Relaxed surfaces of Mo13TaAs (P4/nmm)

Miller indices refer to the conventional cell with roughly a = 3.2 Å, c = 47.2 Å. A slab's termination, or an adsorbate's site, needn't be the most stable one. Unless it was free, the lattice is the bulk crystal's, which may come from another functional.

A (001) slab (2 As, 26 Mo and 2 Ta atoms), relaxed in r2SCAN:
30
Lattice="3.1805 0 0 0 3.1805 0 0 0 59.8421" pbc="T T F"
As 0.795 0.795 7.449
Ta 2.385 2.385 8.772
Mo 0.795 0.795 10.368
Mo 2.385 2.385 11.898
Mo 0.795 0.795 13.481
Mo 2.385 2.385 15.033
Mo 0.795 0.795 16.615
Mo 2.385 2.385 18.169
Mo 0.795 0.795 19.745
Mo 2.385 2.385 21.303
Mo 0.795 0.795 22.875
Mo 2.385 2.385 24.434
Mo 0.795 0.795 26.007
Mo 2.385 2.385 27.567
Mo 0.795 0.795 29.141
Mo 2.385 2.385 30.701
Mo 0.795 0.795 32.275
Mo 2.385 2.385 33.835
Mo 0.795 0.795 35.408
Mo 2.385 2.385 36.967
Mo 0.795 0.795 38.539
Mo 2.385 2.385 40.097
Mo 0.795 0.795 41.673
Mo 2.385 2.385 43.227
Mo 0.795 0.795 44.809
Mo 2.385 2.385 46.361
Mo 0.795 0.795 47.944
Mo 2.385 2.385 49.474
Ta 0.795 0.795 51.07
As 2.385 2.385 52.394

A (111) slab (10 As, 130 Mo and 10 Ta atoms), relaxed in r2SCAN:
150
Lattice="4.498 0 0 2.249 47.121 0 0 0 26.0307" pbc="T T F"
As 4.5 25.367 6.311
Ta 2.251 26.087 7.242
Mo 4.499 27.639 7.546
Mo 2.25 29.047 7.724
Mo 4.499 30.635 7.814
Mo 2.25 32.137 7.9
Mo 4.499 33.696 7.968
Mo 2.25 35.216 8.056
Mo 4.499 36.781 8.128
Mo 2.25 38.319 8.216
Mo 4.499 39.881 8.295
Mo 2.25 41.427 8.377
Mo 4.499 42.987 8.46
Mo 2.249 44.538 8.545
Mo 4.498 46.095 8.625
Mo 4.498 0.523 8.707
As 4.498 21.414 8.659
Mo 2.248 2.08 8.792
Mo 4.498 3.632 8.872
Mo 2.249 5.192 8.955
Mo 4.498 6.739 9.038
Mo 2.248 8.301 9.125
Mo 4.497 9.842 9.203
Mo 2.249 11.406 9.296
As 2.25 24.446 9.268
Mo 4.498 12.931 9.373
Mo 2.248 14.487 9.468
Mo 4.498 15.994 9.549
Ta 2.249 20.584 9.487
Ta 4.499 25.686 9.523
Mo 2.248 17.582 9.629
Mo 4.497 19.002 9.607
Mo 2.25 27.296 9.684
Mo 4.498 28.862 9.856
Mo 2.25 30.412 9.939
Mo 4.498 31.977 10.009
Mo 2.25 33.54 10.083
Mo 4.499 35.095 10.165
Mo 2.25 36.654 10.245
Mo 4.499 38.205 10.327
Mo 2.25 39.763 10.406
Mo 4.498 41.317 10.489
Mo 2.249 42.872 10.571
Mo 4.498 44.427 10.655
Mo 2.249 45.98 10.736
Mo 2.249 0.414 10.819
Mo 4.498 1.967 10.903
Mo 2.249 3.523 10.983
Mo 4.498 5.077 11.067
Mo 2.249 6.632 11.15
Mo 4.498 8.189 11.236
Mo 2.248 9.741 11.319
Mo 4.498 11.3 11.406
Mo 2.248 12.853 11.491
Mo 4.498 14.419 11.583
Mo 2.249 15.975 11.683
As 2.249 21.972 11.679
Mo 4.497 17.536 11.765
Mo 2.248 19.092 11.774
Ta 4.498 20.739 11.775
As 4.499 24.276 11.809
Ta 2.25 25.471 11.889
Mo 4.499 27.124 11.972
Mo 2.25 28.659 12.056
Mo 4.498 30.26 12.14
Mo 2.249 31.835 12.227
Mo 4.499 33.415 12.311
Mo 2.25 34.97 12.394
Mo 4.498 36.535 12.479
Mo 2.249 38.086 12.561
Mo 4.499 39.645 12.644
Mo 2.249 41.197 12.726
Mo 4.498 42.751 12.809
Mo 2.249 44.306 12.891
Mo 4.498 45.861 12.974
Mo 4.498 0.294 13.057
Mo 2.249 1.849 13.139
Mo 4.498 3.404 13.222
Mo 2.249 4.958 13.304
Mo 4.497 6.51 13.387
Mo 2.249 8.069 13.47
Mo 4.498 9.62 13.552
Mo 2.248 11.185 13.636
Mo 4.497 12.74 13.72
Mo 2.249 14.32 13.804
Mo 4.497 15.895 13.891
Mo 2.248 17.496 13.975
Mo 4.497 19.031 14.059
Ta 2.248 20.684 14.142
As 4.497 21.879 14.222
Ta 4.498 25.416 14.256
Mo 2.25 27.063 14.257
Mo 4.499 28.619 14.266
Mo 2.249 30.18 14.348
As 2.249 24.183 14.351
Mo 4.498 31.736 14.447
Mo 2.25 33.301 14.54
Mo 4.498 34.855 14.625
Mo 2.25 36.414 14.711
Mo 4.498 37.966 14.795
Mo 2.249 39.522 14.881
Mo 4.498 41.078 14.964
Mo 2.249 42.632 15.047
Mo 4.498 44.188 15.128
Mo 2.249 45.741 15.212
Mo 2.249 0.175 15.295
Mo 4.498 1.728 15.376
Mo 2.249 3.283 15.46
Mo 4.497 4.838 15.542
Mo 2.248 6.392 15.624
Mo 4.497 7.949 15.704
Mo 2.248 9.501 15.785
Mo 4.497 11.06 15.865
Mo 2.248 12.615 15.948
Mo 4.497 14.178 16.022
Mo 2.248 15.743 16.092
Mo 4.498 17.293 16.174
Mo 2.248 18.859 16.347
Mo 4.499 27.153 16.423
Mo 2.25 28.573 16.401
Ta 4.497 20.468 16.508
Ta 2.249 25.57 16.544
Mo 4.498 30.161 16.481
Mo 2.249 31.668 16.563
Mo 4.498 33.224 16.657
Mo 2.249 34.749 16.734
As 2.248 21.709 16.763
Mo 4.499 36.312 16.828
Mo 2.25 37.854 16.906
Mo 4.498 39.416 16.992
Mo 2.249 40.963 17.076
Mo 4.498 42.523 17.159
Mo 2.25 44.075 17.238
Mo 4.498 45.632 17.324
Mo 4.498 0.059 17.406
As 4.498 24.741 17.372
Mo 2.249 1.617 17.486
Mo 4.497 3.168 17.571
Mo 2.248 4.728 17.654
Mo 4.497 6.274 17.736
Mo 2.248 7.836 17.815
Mo 4.497 9.374 17.902
Mo 2.248 10.939 17.974
Mo 4.497 12.459 18.063
Mo 2.248 14.018 18.131
Mo 4.497 15.52 18.217
Mo 2.248 17.108 18.306
Mo 4.497 18.516 18.484
Ta 2.247 20.067 18.789
As 4.496 20.788 19.719

A (110) slab (10 As, 130 Mo and 10 Ta atoms), relaxed in r2SCAN:
150
Lattice="4.498 0 0 0 47.0673 0 0 0 23.8959" pbc="T T F"
As 0 21.646 6.461
As 2.249 25.421 6.461
Ta 2.249 20.833 7.299
Ta 0 26.234 7.299
Mo 0 19.261 7.5
Mo 2.249 27.806 7.5
Mo 0 0.775 7.592
Mo 2.249 2.334 7.595
Mo 0 3.888 7.592
Mo 2.249 5.449 7.591
Mo 0 6.997 7.591
Mo 2.249 8.56 7.595
Mo 0 10.102 7.591
Mo 2.249 11.666 7.603
Mo 0 13.193 7.596
Mo 2.249 14.75 7.609
Mo 0 16.256 7.606
Mo 2.249 17.845 7.601
Mo 0 29.222 7.601
Mo 2.249 30.812 7.606
Mo 0 32.317 7.609
Mo 2.249 33.874 7.596
Mo 0 35.401 7.603
Mo 2.249 36.966 7.591
Mo 0 38.507 7.595
Mo 2.249 40.07 7.591
Mo 0 41.619 7.591
Mo 2.249 43.18 7.592
Mo 0 44.734 7.595
Mo 2.249 46.292 7.592
As 2.249 22.343 9.41
As 0 24.724 9.41
Ta 0 21.111 9.572
Ta 2.249 25.956 9.572
Mo 2.249 0.779 9.707
Mo 0 2.333 9.708
Mo 2.249 3.89 9.706
Mo 0 5.446 9.707
Mo 2.249 7.003 9.707
Mo 0 8.561 9.711
Mo 2.249 10.115 9.711
Mo 0 11.675 9.715
Mo 2.249 13.232 9.716
Mo 0 14.799 9.726
Mo 2.249 16.359 9.739
Mo 0 17.92 9.739
Mo 2.249 19.478 9.662
Mo 0 27.59 9.662
Mo 2.249 29.147 9.739
Mo 0 30.708 9.739
Mo 2.249 32.269 9.726
Mo 0 33.835 9.716
Mo 2.249 35.392 9.715
Mo 0 36.952 9.711
Mo 2.249 38.506 9.711
Mo 0 40.064 9.707
Mo 2.249 41.621 9.707
Mo 0 43.177 9.706
Mo 2.249 44.735 9.708
Mo 0 46.288 9.707
Mo 0 0.778 11.948
Mo 2.249 2.334 11.948
Mo 0 3.891 11.948
Mo 2.249 5.447 11.948
Mo 0 7.001 11.948
Mo 2.249 8.56 11.948
Mo 0 10.113 11.948
Mo 2.249 11.68 11.948
Mo 0 13.237 11.948
Mo 2.249 14.819 11.948
Mo 0 16.393 11.948
Mo 2.249 17.998 11.948
Mo 0 19.534 11.948
Ta 2.249 21.199 11.948
As 0 22.379 11.948
As 2.249 24.688 11.948
Ta 0 25.868 11.948
Mo 2.249 27.533 11.948
Mo 0 29.069 11.948
Mo 2.249 30.675 11.948
Mo 0 32.248 11.948
Mo 2.249 33.831 11.948
Mo 0 35.387 11.948
Mo 2.249 36.954 11.948
Mo 0 38.507 11.948
Mo 2.249 40.067 11.948
Mo 0 41.62 11.948
Mo 2.249 43.176 11.948
Mo 0 44.733 11.948
Mo 2.249 46.289 11.948
Mo 2.249 0.779 14.189
Mo 0 2.333 14.188
Mo 2.249 3.89 14.19
Mo 0 5.446 14.189
Mo 2.249 7.003 14.189
Mo 0 8.561 14.185
Mo 2.249 10.115 14.185
Mo 0 11.675 14.18
Mo 2.249 13.232 14.18
Mo 0 14.799 14.17
Mo 2.249 16.359 14.157
Mo 0 17.92 14.157
Mo 2.249 19.478 14.234
Mo 0 27.59 14.234
Mo 2.249 29.147 14.157
Mo 0 30.708 14.157
Mo 2.249 32.269 14.17
Mo 0 33.835 14.18
Mo 2.249 35.392 14.18
Mo 0 36.952 14.185
Mo 2.249 38.506 14.185
Mo 0 40.064 14.189
Mo 2.249 41.621 14.189
Mo 0 43.177 14.19
Mo 2.249 44.735 14.188
Mo 0 46.288 14.189
Ta 0 21.111 14.324
Ta 2.249 25.956 14.324
As 2.249 22.343 14.486
As 0 24.724 14.486
Mo 0 0.775 16.304
Mo 2.249 2.334 16.301
Mo 0 3.888 16.304
Mo 2.249 5.449 16.305
Mo 0 6.997 16.304
Mo 2.249 8.56 16.301
Mo 0 10.102 16.305
Mo 2.249 11.666 16.293
Mo 0 13.193 16.3
Mo 2.249 14.75 16.286
Mo 0 16.256 16.29
Mo 2.249 17.845 16.295
Mo 0 29.222 16.295
Mo 2.249 30.812 16.29
Mo 0 32.317 16.286
Mo 2.249 33.874 16.3
Mo 0 35.401 16.293
Mo 2.249 36.966 16.305
Mo 0 38.507 16.301
Mo 2.249 40.07 16.304
Mo 0 41.619 16.305
Mo 2.249 43.18 16.304
Mo 0 44.734 16.301
Mo 2.249 46.292 16.304
Mo 0 19.261 16.396
Mo 2.249 27.806 16.396
Ta 2.249 20.833 16.597
Ta 0 26.234 16.597
As 0 21.646 17.435
As 2.249 25.421 17.435

A (112) slab (10 As, 130 Mo and 10 Ta atoms), relaxed in r2SCAN:
150
Lattice="4.498 0 0 0 47.2817 0 0 0 25.9456" pbc="T T F"
As 0 25.601 6.378
Ta 2.249 26.278 7.339
Mo 0 0.777 7.708
Mo 0 27.815 7.714
Mo 2.249 2.226 7.838
Mo 0 3.822 7.952
Mo 2.249 29.212 7.958
Mo 2.249 5.306 8.088
Mo 0 30.796 8.117
Mo 0 6.875 8.252
Mo 2.249 32.291 8.275
Mo 2.249 8.39 8.41
Mo 0 33.845 8.41
Mo 0 9.955 8.571
As 0 21.537 8.551
Mo 2.249 35.355 8.573
Mo 2.249 11.499 8.727
Mo 0 36.913 8.71
Mo 0 13.039 8.877
Mo 2.249 38.442 8.874
Mo 2.249 14.577 9.036
Mo 0 40.009 9.031
Mo 0 16.081 9.192
Mo 2.249 41.549 9.195
Mo 2.249 17.662 9.339
Ta 2.249 20.667 9.339
As 2.249 24.543 9.287
Mo 0 19.082 9.385
Mo 0 43.126 9.351
Mo 2.249 44.662 9.489
Ta 0 25.769 9.6
Mo 0 46.223 9.577
Mo 2.249 0.422 9.677
Mo 2.249 27.37 9.833
Mo 0 2.001 9.87
Mo 2.249 3.541 10.044
Mo 0 28.926 10.08
Mo 0 5.115 10.199
Mo 2.249 30.47 10.231
Mo 2.249 6.655 10.36
Mo 0 32.03 10.375
Mo 0 8.213 10.518
Mo 2.249 33.587 10.517
Mo 2.249 9.751 10.676
Mo 0 35.139 10.674
Mo 0 11.309 10.831
Mo 2.249 36.693 10.823
Mo 2.249 12.852 10.986
Mo 0 38.241 10.98
Mo 0 14.414 11.148
Mo 2.249 39.789 11.134
Mo 2.249 15.961 11.322
Mo 0 41.33 11.292
Mo 2.249 42.871 11.438
Mo 0 17.518 11.472
Mo 2.249 19.07 11.555
Ta 0 20.717 11.629
As 2.249 21.953 11.594
Mo 0 44.404 11.614
As 0 24.255 11.818
Mo 2.249 45.937 11.76
Mo 0 0.209 11.926
Ta 2.249 25.446 11.955
Mo 2.249 1.756 12.096
Mo 0 27.093 12.111
Mo 0 3.316 12.288
Mo 2.249 28.622 12.266
Mo 2.249 4.868 12.437
Mo 0 30.219 12.421
Mo 0 6.425 12.586
Mo 2.249 31.788 12.585
Mo 2.249 7.978 12.741
Mo 0 33.362 12.738
Mo 0 9.525 12.897
Mo 2.249 34.914 12.896
Mo 0 36.473 13.048
Mo 2.249 11.084 13.05
Mo 0 12.636 13.207
Mo 2.249 38.02 13.204
Mo 2.249 14.21 13.361
Mo 0 39.573 13.36
Mo 0 15.779 13.524
Mo 2.249 41.13 13.509
Mo 2.249 17.376 13.68
Mo 0 42.682 13.658
Mo 0 18.905 13.834
Mo 2.249 44.242 13.85
Ta 2.249 20.552 13.991
Mo 0 45.789 14.02
As 0 21.743 14.128
Mo 2.249 0.061 14.185
Mo 0 1.594 14.331
Ta 0 25.281 14.317
As 2.249 24.045 14.352
Mo 2.249 26.928 14.391
Mo 2.249 3.127 14.508
Mo 0 28.48 14.473
Mo 2.249 30.037 14.624
Mo 0 4.668 14.653
Mo 2.249 6.209 14.812
Mo 0 31.584 14.798
Mo 0 7.757 14.965
Mo 2.249 33.146 14.96
Mo 2.249 9.305 15.123
Mo 0 34.689 15.115
Mo 0 10.859 15.271
Mo 2.249 36.247 15.27
Mo 2.249 12.411 15.428
Mo 0 37.785 15.428
Mo 0 13.968 15.57
Mo 2.249 39.343 15.586
Mo 2.249 15.528 15.715
Mo 0 40.883 15.746
Mo 0 17.073 15.866
Mo 2.249 42.457 15.902
Mo 2.249 18.628 16.112
Mo 0 43.997 16.076
Ta 0 20.229 16.345
Mo 2.249 45.576 16.269
Mo 0 47.057 16.368
Mo 2.249 1.336 16.457
Mo 0 2.872 16.594
Ta 2.249 25.331 16.606
Mo 0 26.916 16.561
Mo 2.249 28.336 16.607
As 2.249 21.455 16.659
Mo 2.249 4.449 16.751
Mo 0 29.917 16.754
Mo 0 5.99 16.914
Mo 2.249 31.421 16.91
Mo 2.249 7.556 17.071
Mo 0 32.959 17.069
Mo 0 9.085 17.235
Mo 2.249 34.499 17.218
Mo 2.249 10.643 17.373
As 0 24.461 17.395
Mo 0 36.043 17.374
Mo 0 12.153 17.535
Mo 2.249 37.608 17.536
Mo 2.249 13.707 17.67
Mo 0 39.123 17.694
Mo 0 15.202 17.828
Mo 2.249 40.692 17.857
Mo 2.249 16.786 17.988
Mo 0 42.176 17.993
Mo 2.249 43.772 18.107
Mo 0 18.183 18.231
Mo 0 45.221 18.238
Ta 2.249 19.72 18.606
As 0 20.397 19.567

A (113) slab (10 As, 130 Mo and 10 Ta atoms), relaxed in r2SCAN:
150
Lattice="4.498 0 0 2.249 47.5484 0 0 0 25.8106" pbc="T T F"
As 2.25 25.241 6.417
Ta 4.498 25.862 7.42
Mo 4.498 39.916 7.663
Mo 4.498 8.067 7.762
Mo 2.248 9.511 7.945
Mo 2.249 27.375 7.871
Mo 2.25 41.363 7.853
Mo 4.498 42.944 8.047
Mo 4.498 11.096 8.146
Mo 4.498 28.761 8.175
Mo 2.249 44.419 8.242
Mo 2.248 12.549 8.337
As 2.249 21.064 8.425
Mo 2.249 30.333 8.415
Mo 4.498 45.984 8.486
Mo 4.498 14.111 8.59
Mo 4.498 31.83 8.646
Mo 2.249 47.49 8.712
Mo 2.249 15.567 8.802
Mo 2.25 33.376 8.868
Mo 2.249 1.508 8.961
Mo 4.498 17.165 9.042
Mo 2.249 18.57 9.148
Mo 4.499 34.906 9.097
Mo 4.498 3.058 9.179
Ta 4.498 20.169 9.168
As 4.499 24.053 9.294
Mo 2.25 36.456 9.289
Mo 2.249 4.609 9.385
Mo 4.499 37.991 9.449
Mo 4.498 6.146 9.547
Mo 2.25 39.475 9.613
Mo 2.249 7.632 9.708
Ta 2.25 25.264 9.664
Mo 4.498 41.039 9.874
Mo 4.497 9.195 9.975
Mo 4.499 26.85 9.969
Mo 2.249 42.573 10.12
Mo 2.248 10.73 10.221
Mo 2.249 28.396 10.285
Mo 4.498 44.136 10.346
Mo 4.497 12.296 10.45
Mo 4.498 29.93 10.511
Mo 2.249 45.668 10.579
Mo 2.249 13.838 10.69
Mo 2.249 31.481 10.728
Mo 4.498 47.212 10.809
Mo 4.498 15.385 10.934
Mo 4.498 1.188 11.04
Mo 4.499 33.021 10.95
Mo 2.249 16.925 11.162
Mo 2.25 34.556 11.166
Mo 2.249 2.724 11.252
Mo 4.497 18.48 11.309
Mo 4.499 36.083 11.404
Mo 4.498 4.244 11.493
Ta 2.249 20.119 11.459
As 4.498 21.358 11.472
Mo 2.25 37.607 11.616
Mo 2.249 5.771 11.71
As 2.249 23.648 11.815
Mo 4.497 7.32 11.948
Mo 4.499 39.155 11.852
Ta 4.498 24.832 12.003
Mo 2.249 40.693 12.088
Mo 2.248 8.852 12.182
Mo 2.25 26.472 12.235
Mo 4.498 10.415 12.446
Mo 4.498 42.247 12.352
Mo 4.498 27.991 12.457
Mo 2.249 43.789 12.571
Mo 2.249 11.957 12.666
Mo 2.249 29.585 12.687
Mo 4.498 45.345 12.792
Mo 4.498 13.537 12.893
Mo 4.498 31.14 12.918
Mo 2.249 46.879 13.018
Mo 2.248 15.091 13.123
Mo 2.249 32.72 13.145
Mo 2.249 0.888 13.24
Mo 4.498 16.685 13.353
Mo 4.498 34.261 13.365
Mo 4.498 2.429 13.459
Mo 2.248 18.205 13.576
Mo 2.25 35.824 13.628
Mo 2.249 3.983 13.722
Ta 4.498 19.845 13.808
Mo 4.499 37.356 13.862
Mo 4.497 5.521 13.959
As 2.249 21.028 13.996
Mo 2.249 38.905 14.1
Mo 2.248 7.069 14.195
As 4.498 23.319 14.339
Mo 4.498 40.432 14.318
Mo 4.497 8.593 14.406
Ta 2.249 24.557 14.352
Mo 4.499 26.196 14.501
Mo 2.248 10.121 14.645
Mo 2.249 27.751 14.649
Mo 2.249 41.953 14.559
Mo 4.498 43.488 14.771
Mo 4.497 11.656 14.861
Mo 4.498 29.291 14.877
Mo 2.249 45.013 15.002
Mo 2.249 13.196 15.083
Mo 2.249 30.838 15.121
Mo 4.498 46.557 15.231
Mo 4.498 14.746 15.3
Mo 4.498 32.38 15.361
Mo 4.498 0.54 15.464
Mo 2.248 16.28 15.525
Mo 2.25 33.947 15.59
Mo 2.249 2.104 15.69
Mo 4.497 17.826 15.841
Mo 4.499 35.481 15.836
Mo 4.498 3.637 15.937
Ta 2.248 19.412 16.146
Mo 2.249 37.045 16.103
Mo 2.248 5.201 16.197
Mo 4.498 38.531 16.264
Mo 4.497 6.686 16.362
Mo 2.249 40.067 16.425
Mo 2.248 8.22 16.521
As 4.497 20.624 16.517
Ta 4.498 24.507 16.643
Mo 4.498 41.618 16.632
Mo 4.497 9.771 16.714
Mo 2.249 26.106 16.663
Mo 4.498 27.512 16.769
Mo 2.249 43.168 16.849
Mo 2.248 11.3 16.943
Mo 2.249 29.109 17.008
Mo 4.498 44.735 17.098
Mo 4.498 12.847 17.164
Mo 4.498 30.566 17.221
Mo 2.249 46.241 17.325
Mo 2.248 14.343 17.395
As 2.249 23.613 17.385
Mo 2.25 32.128 17.474
Mo 2.249 0.257 17.568
Mo 4.498 15.916 17.635
Mo 4.498 33.58 17.665
Mo 4.498 1.732 17.763
Mo 2.249 17.301 17.94
Mo 2.25 35.166 17.866
Mo 2.248 3.313 17.957
Mo 4.498 36.609 18.048
Mo 4.497 4.761 18.147
Ta 4.497 18.814 18.391
As 2.248 19.435 19.394

A (112) slab (10 As, 130 Mo and 10 Ta atoms), relaxed in r2SCAN with the first 64 atoms held:
150
Lattice="4.498 0 0 0 47.2817 0 0 0 28.1305" pbc="T T F"
As 2.249 21.62 11.725
Mo 2.249 45.543 11.752
As 0 23.736 11.928
Mo 0 47.095 11.901
Ta 2.249 24.985 12.047
Mo 2.249 1.38 12.05
Mo 0 2.931 12.199
Mo 0 26.654 12.206
Mo 2.249 4.499 12.348
Mo 2.249 28.16 12.35
Mo 0 6.049 12.497
Mo 0 29.737 12.501
Mo 2.249 7.62 12.647
Mo 2.249 31.28 12.649
Mo 0 9.168 12.795
Mo 0 32.86 12.799
Mo 2.249 10.739 12.945
Mo 2.249 34.403 12.947
Mo 0 12.283 13.092
Mo 0 35.974 13.097
Mo 2.249 13.862 13.243
Mo 2.249 37.523 13.245
Mo 0 15.406 13.391
Mo 0 39.093 13.395
Mo 2.249 16.982 13.541
Mo 2.249 40.644 13.543
Mo 0 18.489 13.685
Mo 0 42.211 13.693
Ta 2.249 20.157 13.845
Mo 2.249 43.762 13.841
As 0 21.406 13.964
Mo 0 45.329 13.991
Mo 2.249 46.881 14.139
As 2.249 23.522 14.166
Mo 0 1.166 14.289
Ta 0 24.772 14.286
Mo 2.249 2.717 14.437
Mo 2.249 26.44 14.445
Mo 0 4.285 14.587
Mo 0 27.946 14.589
Mo 2.249 5.835 14.735
Mo 2.249 29.523 14.74
Mo 0 7.406 14.885
Mo 0 31.066 14.887
Mo 2.249 8.954 15.033
Mo 2.249 32.646 15.038
Mo 0 10.525 15.184
Mo 0 34.189 15.186
Mo 2.249 12.069 15.331
Mo 2.249 35.76 15.336
Mo 0 13.648 15.482
Mo 0 37.309 15.484
Mo 2.249 15.192 15.63
Mo 2.249 38.879 15.634
Mo 0 16.768 15.78
Mo 0 40.43 15.782
Mo 2.249 18.275 15.924
Mo 2.249 41.997 15.932
Ta 0 19.943 16.084
Mo 0 43.548 16.08
As 2.249 21.192 16.203
Mo 2.249 45.115 16.23
As 0 23.308 16.405
Mo 0 46.667 16.378
As 0 25.238 6.301
Ta 2.249 25.805 7.362
Mo 0 27.312 7.799
Mo 2.249 28.709 8.032
Mo 0 30.297 8.196
Mo 2.249 31.796 8.343
Mo 0 33.361 8.473
Mo 2.249 34.872 8.627
Mo 0 36.435 8.765
Mo 2.249 37.963 8.924
Mo 0 39.528 9.072
Mo 2.249 41.071 9.222
As 2.249 24.104 9.328
Mo 0 42.634 9.368
Mo 2.249 44.185 9.515
Ta 0 25.312 9.723
Mo 0 45.748 9.657
Mo 2.249 0.019 9.804
Mo 2.249 26.895 9.909
Mo 0 1.579 9.956
Mo 2.249 3.136 10.102
Mo 0 4.697 10.249
Mo 0 28.458 10.162
Mo 2.249 29.99 10.302
Mo 2.249 6.251 10.399
Mo 0 31.549 10.442
Mo 0 7.815 10.552
Mo 2.249 33.098 10.58
Mo 2.249 9.37 10.7
Mo 0 34.651 10.729
Mo 0 10.938 10.854
Mo 2.249 36.208 10.874
Mo 2.249 12.494 10.995
Mo 0 37.757 11.024
Mo 0 14.058 11.144
Mo 2.249 39.316 11.172
Mo 2.249 15.587 11.282
Mo 0 40.871 11.32
Mo 0 17.182 11.426
Mo 2.249 18.656 11.513
Mo 2.249 42.429 11.467
Mo 0 43.984 11.615
Ta 0 20.257 11.654
Mo 2.249 0.944 16.516
Ta 2.249 24.671 16.476
Mo 0 26.273 16.617
Mo 0 2.499 16.663
Mo 2.249 27.746 16.704
Mo 2.249 4.058 16.81
Mo 0 29.341 16.848
Mo 0 5.612 16.959
Mo 2.249 30.87 16.987
Mo 2.249 7.171 17.107
Mo 0 32.434 17.136
Mo 0 8.721 17.257
Mo 2.249 33.99 17.277
Mo 2.249 10.277 17.402
Mo 0 35.558 17.43
Mo 0 11.83 17.55
Mo 2.249 37.113 17.579
Mo 2.249 13.379 17.688
Mo 0 38.677 17.731
Mo 0 14.938 17.828
Mo 2.249 40.231 17.882
Mo 2.249 16.47 17.968
Mo 0 41.793 18.029
Mo 0 18.034 18.221
Mo 2.249 43.349 18.175
Mo 0 44.91 18.327
Ta 2.249 19.616 18.408
Mo 2.249 46.463 18.473
Mo 0 0.743 18.615
Mo 2.249 2.294 18.762
As 0 20.824 18.803
Mo 0 3.857 18.909
Mo 2.249 5.4 19.058
Mo 0 6.965 19.206
Mo 2.249 8.493 19.365
Mo 0 10.057 19.503
Mo 2.249 11.567 19.657
Mo 0 13.132 19.787
Mo 2.249 14.632 19.935
Mo 0 16.219 20.098
Mo 2.249 17.616 20.332
Ta 0 19.123 20.768
As 2.249 19.69 21.83
